Relaxed point defects in VZrGe (I4/mmm)

Each is one defect in a periodic cell, named by the atoms that it adds and removes. Nearby atoms may have rearranged, and its site needn't be the most stable one. Unless it was free, the lattice is the bulk crystal's, which may come from another functional.

One Zr vacancy (Ge32V32Zr31), relaxed in r2SCAN:
95
Lattice="-7.5184 -7.5184 0 -7.5184 7.5184 0 0 0 -14.5477" pbc="T T T"
V -9.394 -3.762 -14.54
V -5.642 -3.762 -14.54
V -11.28 -1.876 -14.54
V -7.518 -1.883 -14.543
V -3.756 -1.876 -14.54
V -9.401 0 -14.542
V -5.635 0 -14.542
V -11.28 1.876 -14.54
V -7.518 1.883 -14.543
V -3.756 1.876 -14.54
V -9.394 3.762 -14.54
V -5.642 3.762 -14.54
Ge -7.518 -3.768 -12.671
Ge -3.759 -3.759 -12.683
Ge -11.286 0 -12.67
Ge -7.518 0 -12.684
Ge -3.751 0 -12.67
Ge 0 0 -12.688
Ge -7.518 3.768 -12.671
Ge -3.759 3.759 -12.683
Zr -5.635 -5.635 -11.989
Zr -9.396 -1.878 -11.986
Zr -5.641 -1.878 -11.986
Zr -1.884 -1.884 -11.989
Zr -9.396 1.878 -11.986
Zr -5.641 1.878 -11.986
Zr -1.884 1.884 -11.989
Zr -5.635 5.635 -11.989
Zr -7.518 -3.755 -9.827
Zr -3.759 -3.759 -9.821
Zr -11.272 0 -9.827
Zr -7.518 0 -9.835
Zr -3.764 0 -9.827
Zr -7.518 3.755 -9.827
Zr -3.759 3.759 -9.821
Ge -5.687 -5.688 -9.162
Ge -1.831 -1.83 -9.162
Ge -1.831 1.83 -9.162
Ge -5.687 5.688 -9.162
Ge -9.4 -1.882 -9.139
Ge -5.637 -1.882 -9.139
Ge -9.4 1.882 -9.139
Ge -5.637 1.882 -9.139
V -7.518 -5.639 -7.285
V -9.403 -3.77 -7.285
V -5.634 -3.77 -7.285
V -11.288 -1.884 -7.285
V -7.518 -1.881 -7.28
V -3.749 -1.884 -7.285
V -13.156 0 -7.284
V -9.399 0 -7.28
V -5.638 0 -7.28
V -1.881 0 -7.284
V -11.288 1.884 -7.285
V -7.518 1.881 -7.28
V -3.749 1.884 -7.285
V -9.403 3.77 -7.285
V -5.634 3.77 -7.285
V -7.518 5.639 -7.285
Ge -5.644 -5.644 -5.415
Ge -9.4 -1.882 -5.421
Ge -5.637 -1.882 -5.421
Ge -1.875 -1.875 -5.415
Ge -9.4 1.882 -5.421
Ge -5.637 1.882 -5.421
Ge -1.875 1.875 -5.415
Ge -5.644 5.644 -5.415
Zr -7.518 -3.754 -4.704
Zr -3.759 -3.759 -4.711
Zr -11.272 0 -4.704
Zr -7.518 0 -4.709
Zr -3.765 0 -4.704
Zr 0 0 -4.712
Zr -7.518 3.754 -4.704
Zr -3.759 3.759 -4.711
Zr -5.639 -5.639 -2.567
Zr -9.398 -1.879 -2.568
Zr -5.639 -1.879 -2.568
Zr -1.879 -1.879 -2.567
Zr -9.398 1.879 -2.568
Zr -5.639 1.879 -2.568
Zr -1.879 1.879 -2.567
Zr -5.639 5.639 -2.567
Ge -7.518 -3.758 -1.86
Ge -3.759 -3.759 -1.855
Ge -11.276 0 -1.86
Ge -7.518 0 -1.855
Ge -3.761 0 -1.86
Ge 0 0 -1.862
Ge -7.518 3.758 -1.86
Ge -3.759 3.759 -1.855
V -7.518 -5.635 -0.007
V -13.153 0 -0.007
V -1.884 0 -0.007
V -7.518 5.635 -0.007

One V vacancy (Ge32V31Zr32, net moment 2.4 μB), relaxed in r2SCAN:
95
Lattice="-7.5184 -7.5184 0 -7.5184 7.5184 0 0 0 -14.5477" pbc="T T T"
Ge -7.518 -3.749 -12.695
Ge -11.275 -0.001 -12.693
Ge -7.518 0.003 -12.681
Ge -3.762 -0.001 -12.693
Ge -11.275 3.76 -12.693
Ge -7.518 3.756 -12.681
Ge -3.762 3.76 -12.693
Ge -7.518 7.509 -12.695
Zr -9.392 -5.639 -12.003
Zr -5.645 -5.639 -12.003
Zr -9.398 -1.88 -11.98
Zr -5.639 -1.88 -11.98
Zr -1.88 -1.879 -11.98
Zr -9.398 1.88 -11.977
Zr -5.639 1.88 -11.977
Zr -5.639 5.639 -11.98
Zr -11.272 -3.758 -9.842
Zr -7.518 -3.752 -9.844
Zr -3.764 -3.758 -9.842
Zr -11.283 -0.001 -9.842
Zr -7.518 0.005 -9.834
Zr -3.754 -0.001 -9.842
Zr -7.518 3.754 -9.834
Zr -7.518 7.511 -9.844
Ge -9.394 -5.639 -9.146
Ge -5.642 -5.639 -9.146
Ge -9.398 -1.877 -9.135
Ge -5.639 -1.877 -9.135
Ge -9.403 1.88 -9.132
Ge -5.633 1.88 -9.132
Ge -9.398 5.636 -9.135
Ge -5.639 5.636 -9.135
V -7.518 -5.639 -7.274
V -9.391 -3.76 -7.274
V -5.645 -3.76 -7.274
V -11.278 -1.88 -7.274
V -7.518 -1.87 -7.274
V -3.759 -1.88 -7.274
V -13.164 0.001 -7.274
V -9.407 0.002 -7.274
V -5.63 0.002 -7.274
V -1.873 0.001 -7.274
V -11.287 1.88 -7.274
V -7.518 1.88 -7.274
V -3.75 1.88 -7.274
V -9.407 3.757 -7.274
V -5.63 3.757 -7.274
V -7.518 5.63 -7.274
Ge -9.394 -5.639 -5.402
Ge -5.642 -5.639 -5.402
Ge -9.398 -1.877 -5.413
Ge -5.639 -1.877 -5.413
Ge -9.403 1.88 -5.415
Ge -5.633 1.88 -5.415
Ge -9.398 5.636 -5.413
Ge -5.639 5.636 -5.413
Zr -11.272 -3.758 -4.706
Zr -7.518 -3.752 -4.704
Zr -3.764 -3.758 -4.706
Zr -11.283 -0.001 -4.706
Zr -7.518 0.005 -4.714
Zr -3.754 -0.001 -4.706
Zr -7.518 3.754 -4.714
Zr -7.518 7.511 -4.704
Zr -9.398 -1.88 -2.567
Zr -5.639 -1.88 -2.567
Zr -1.88 -1.879 -2.567
Zr -9.398 1.88 -2.57
Zr -5.639 1.88 -2.57
Zr -5.639 5.639 -2.567
Zr -9.392 -5.639 -2.545
Zr -5.645 -5.639 -2.545
Ge -7.518 -3.749 -1.852
Ge -11.275 -0.001 -1.854
Ge -7.518 0.003 -1.867
Ge -3.762 -0.001 -1.854
Ge -11.275 3.76 -1.854
Ge -7.518 3.756 -1.867
Ge -3.762 3.76 -1.854
Ge -7.518 7.509 -1.852
V -9.377 -3.789 0
V -5.659 -3.789 0
V -11.278 -1.88 0
V -7.518 -1.872 0
V -3.759 -1.88 0
V -13.178 0.03 0
V -9.384 0 0
V -5.652 0 0
V -1.859 0.03 0
V -11.236 1.88 0
V -7.518 1.88 0
V -3.801 1.88 0
V -9.384 3.759 0
V -5.652 3.759 0
V -7.518 5.631 0

One Ge vacancy (Ge31V32Zr32), relaxed in r2SCAN:
95
Lattice="-7.5184 -7.5184 0 -7.5184 7.5184 0 0 0 -14.5477" pbc="T T T"
V -7.518 -5.647 -14.53
V -13.164 0 -14.531
V -1.872 0 -14.531
V -7.518 5.647 -14.53
Ge -7.518 -3.772 -12.685
Ge -3.759 -3.759 -12.677
Ge -11.29 0 -12.685
Ge -7.518 0 -12.69
Ge -3.747 0 -12.685
Ge -7.518 3.772 -12.685
Ge -3.759 3.759 -12.677
Zr -5.644 -5.644 -11.996
Zr -9.397 -1.879 -11.982
Zr -5.64 -1.879 -11.982
Zr -1.875 -1.874 -11.996
Zr -9.397 1.879 -11.982
Zr -5.64 1.879 -11.982
Zr -1.875 1.874 -11.996
Zr -5.644 5.644 -11.996
Zr 0 0 -9.85
Zr -7.518 -3.767 -9.85
Zr -3.759 -3.759 -9.843
Zr -11.285 0 -9.85
Zr -7.518 0 -9.843
Zr -3.752 0 -9.85
Zr -7.518 3.767 -9.85
Zr -3.759 3.759 -9.843
Ge -5.64 -5.64 -9.141
Ge -9.398 -1.88 -9.136
Ge -5.639 -1.88 -9.136
Ge -1.879 -1.879 -9.141
Ge -9.398 1.88 -9.136
Ge -5.639 1.88 -9.136
Ge -1.879 1.879 -9.141
Ge -5.64 5.64 -9.141
V -7.518 -5.647 -7.281
V -9.396 -3.762 -7.277
V -5.641 -3.762 -7.277
V -11.28 -1.878 -7.277
V -7.518 -1.878 -7.276
V -3.757 -1.878 -7.277
V -13.165 0 -7.281
V -9.397 0 -7.276
V -5.64 0 -7.276
V -1.872 0 -7.281
V -11.28 1.878 -7.277
V -7.518 1.878 -7.276
V -3.757 1.878 -7.277
V -9.396 3.762 -7.277
V -5.641 3.762 -7.277
V -7.518 5.647 -7.281
Ge -5.641 -5.641 -5.416
Ge -9.399 -1.88 -5.417
Ge -5.638 -1.88 -5.417
Ge -1.878 -1.878 -5.416
Ge -9.399 1.88 -5.417
Ge -5.638 1.88 -5.417
Ge -1.878 1.878 -5.416
Ge -5.641 5.641 -5.416
Zr -7.518 -3.76 -4.708
Zr -3.759 -3.759 -4.71
Zr -11.279 0 -4.708
Zr -7.518 0 -4.709
Zr -3.758 0 -4.708
Zr 0 0 -4.697
Zr -7.518 3.76 -4.708
Zr -3.759 3.759 -4.71
Zr -5.641 -5.641 -2.566
Zr -9.4 -1.882 -2.567
Zr -5.637 -1.882 -2.567
Zr -1.878 -1.878 -2.566
Zr -9.4 1.882 -2.567
Zr -5.637 1.882 -2.567
Zr -1.878 1.878 -2.566
Zr -5.641 5.641 -2.566
Ge -7.518 -3.755 -1.858
Ge -3.759 -3.759 -1.862
Ge -11.273 0 -1.858
Ge -7.518 0 -1.857
Ge -3.764 0 -1.858
Ge -7.518 3.755 -1.858
Ge -3.759 3.759 -1.862
Ge 0 0 -1.833
V -9.398 -3.758 0.001
V -5.639 -3.758 0.001
V -11.276 -1.88 0.001
V -7.518 -1.878 -0.001
V -3.761 -1.88 0.001
V -9.396 0 -0.001
V -5.641 0 -0.001
V -11.276 1.88 0.001
V -7.518 1.878 -0.001
V -3.761 1.88 0.001
V -9.398 3.758 0.001
V -5.639 3.758 0.001
